Relaxed structures: Ca3AsSb

Biaxial strain was applied to Ca3AsSb in the (001) plane. Positive strain is tensile. Indices refer to the conventional cell of the ordered crystal (Pmm2). The atoms and the rest of the lattice relaxed, so that the only stress is the imposed one.

Ca3AsSb (Pmm2), relaxed in LAK (VASP):
{"group": "Pmm2", "cell": {"a": 4.836, "b": 5.281, "c": 7.271}, "sites": [["As", "1b", 0, 0.5, 0.0999], ["Ca", "1a", 0, 0, 0.9156], ["Ca", "1d", 0.5, 0.5, 0.3562], ["Ca", "1d", 0.5, 0.5, 0.8578], ["Sb", "1c", 0.5, 0, 0.6265]]}

Ca3AsSb (Pmm2), relaxed in vdW-DF-cx (SIESTA):
{"group": "Pmm2", "cell": {"a": 4.697, "b": 5.272, "c": 7.158}, "sites": [["As", "1b", 0, 0.5, 0.0993], ["Ca", "1a", 0, 0, 0.9246], ["Ca", "1d", 0.5, 0.5, 0.3564], ["Ca", "1d", 0.5, 0.5, 0.8502], ["Sb", "1c", 0.5, 0, 0.6255]]}

Ca3AsSb (Pmm2), -1% biaxial strain in the (001) plane, relaxed in PBE (VASP):
{"group": "Pmm2", "cell": {"a": 4.745, "b": 5.235, "c": 7.285}, "sites": [["As", "1b", 0, 0.5, 0.1004], ["Ca", "1a", 0, 0, 0.9191], ["Ca", "1d", 0.5, 0.5, 0.3565], ["Ca", "1d", 0.5, 0.5, 0.8543], ["Sb", "1c", 0.5, 0, 0.6258]]}

Ca3AsSb (Pmm2), -1% biaxial strain in the (001) plane, relaxed in LAK (VASP):
{"group": "Pmm2", "cell": {"a": 4.787, "b": 5.229, "c": 7.315}, "sites": [["As", "1b", 0, 0.5, 0.1009], ["Ca", "1a", 0, 0, 0.916], ["Ca", "1d", 0.5, 0.5, 0.3564], ["Ca", "1d", 0.5, 0.5, 0.8572], ["Sb", "1c", 0.5, 0, 0.6256]]}

Ca3AsSb (Pmm2), -1% biaxial strain in the (001) plane, relaxed in vdW-DF-cx (SIESTA):
{"group": "Pmm2", "cell": {"a": 4.65, "b": 5.22, "c": 7.21}, "sites": [["As", "1b", 0, 0.5, 0.1003], ["Ca", "1a", 0, 0, 0.9241], ["Ca", "1d", 0.5, 0.5, 0.3569], ["Ca", "1d", 0.5, 0.5, 0.8501], ["Sb", "1c", 0.5, 0, 0.6247]]}

Ca3AsSb (Pmm2), +1% biaxial strain in the (001) plane, relaxed in PBE (VASP):
{"group": "Pmm2", "cell": {"a": 4.841, "b": 5.34, "c": 7.191}, "sites": [["As", "1b", 0, 0.5, 0.0981], ["Ca", "1a", 0, 0, 0.9196], ["Ca", "1d", 0.5, 0.5, 0.3558], ["Ca", "1d", 0.5, 0.5, 0.8548], ["Sb", "1c", 0.5, 0, 0.6278]]}

Ca3AsSb (Pmm2), +1% biaxial strain in the (001) plane, relaxed in LAK (VASP):
{"group": "Pmm2", "cell": {"a": 4.883, "b": 5.335, "c": 7.229}, "sites": [["As", "1b", 0, 0.5, 0.0988], ["Ca", "1a", 0, 0, 0.9154], ["Ca", "1d", 0.5, 0.5, 0.3562], ["Ca", "1d", 0.5, 0.5, 0.8583], ["Sb", "1c", 0.5, 0, 0.6274]]}

Ca3AsSb (Pmm2), +1% biaxial strain in the (001) plane, relaxed in vdW-DF-cx (SIESTA):
{"group": "Pmm2", "cell": {"a": 4.744, "b": 5.325, "c": 7.108}, "sites": [["As", "1b", 0, 0.5, 0.0983], ["Ca", "1a", 0, 0, 0.925], ["Ca", "1d", 0.5, 0.5, 0.356], ["Ca", "1d", 0.5, 0.5, 0.8504], ["Sb", "1c", 0.5, 0, 0.6264]]}

Ca3AsSb (Pmm2), +2% biaxial strain in the (001) plane, relaxed in PBE (VASP):
{"group": "Pmm2", "cell": {"a": 4.889, "b": 5.393, "c": 7.147}, "sites": [["As", "1b", 0, 0.5, 0.0969], ["Ca", "1a", 0, 0, 0.9197], ["Ca", "1d", 0.5, 0.5, 0.3555], ["Ca", "1d", 0.5, 0.5, 0.8551], ["Sb", "1c", 0.5, 0, 0.6288]]}

Ca3AsSb (Pmm2), +2% biaxial strain in the (001) plane, relaxed in LAK (VASP):
{"group": "Pmm2", "cell": {"a": 4.932, "b": 5.388, "c": 7.186}, "sites": [["As", "1b", 0, 0.5, 0.0975], ["Ca", "1a", 0, 0, 0.9144], ["Ca", "1d", 0.5, 0.5, 0.3566], ["Ca", "1d", 0.5, 0.5, 0.8593], ["Sb", "1c", 0.5, 0, 0.6283]]}

Ca3AsSb (Pmm2), +2% biaxial strain in the (001) plane, relaxed in vdW-DF-cx (SIESTA):
{"group": "Pmm2", "cell": {"a": 4.791, "b": 5.378, "c": 7.061}, "sites": [["As", "1b", 0, 0.5, 0.0971], ["Ca", "1a", 0, 0, 0.9254], ["Ca", "1d", 0.5, 0.5, 0.3555], ["Ca", "1d", 0.5, 0.5, 0.8506], ["Sb", "1c", 0.5, 0, 0.6274]]}

Ca3AsSb (Pmm2), +2% biaxial strain in the (001) plane, other dimensions held, relaxed in PBE (VASP):
{"group": "Pmm2", "cell": {"a": 4.889, "b": 5.393, "c": 7.237}, "sites": [["As", "1b", 0, 0.5, 0.0965], ["Ca", "1a", 0, 0, 0.9186], ["Ca", "1d", 0.5, 0.5, 0.3553], ["Ca", "1d", 0.5, 0.5, 0.8554], ["Sb", "1c", 0.5, 0, 0.6303]]}

Ca3AsSb (Pmm2), +2% biaxial strain in the (001) plane, other dimensions held, relaxed in LAK (VASP):
{"group": "Pmm2", "cell": {"a": 4.932, "b": 5.388, "c": 7.27}, "sites": [["As", "1b", 0, 0.5, 0.0971], ["Ca", "1a", 0, 0, 0.9154], ["Ca", "1d", 0.5, 0.5, 0.3557], ["Ca", "1d", 0.5, 0.5, 0.8581], ["Sb", "1c", 0.5, 0, 0.6298]]}

Ca3AsSb (Pmm2), +2% biaxial strain in the (001) plane, other dimensions held, relaxed in vdW-DF-cx (SIESTA):
{"group": "Pmm2", "cell": {"a": 4.791, "b": 5.378, "c": 7.158}, "sites": [["As", "1b", 0, 0.5, 0.0967], ["Ca", "1a", 0, 0, 0.9241], ["Ca", "1d", 0.5, 0.5, 0.3553], ["Ca", "1d", 0.5, 0.5, 0.8509], ["Sb", "1c", 0.5, 0, 0.6291]]}
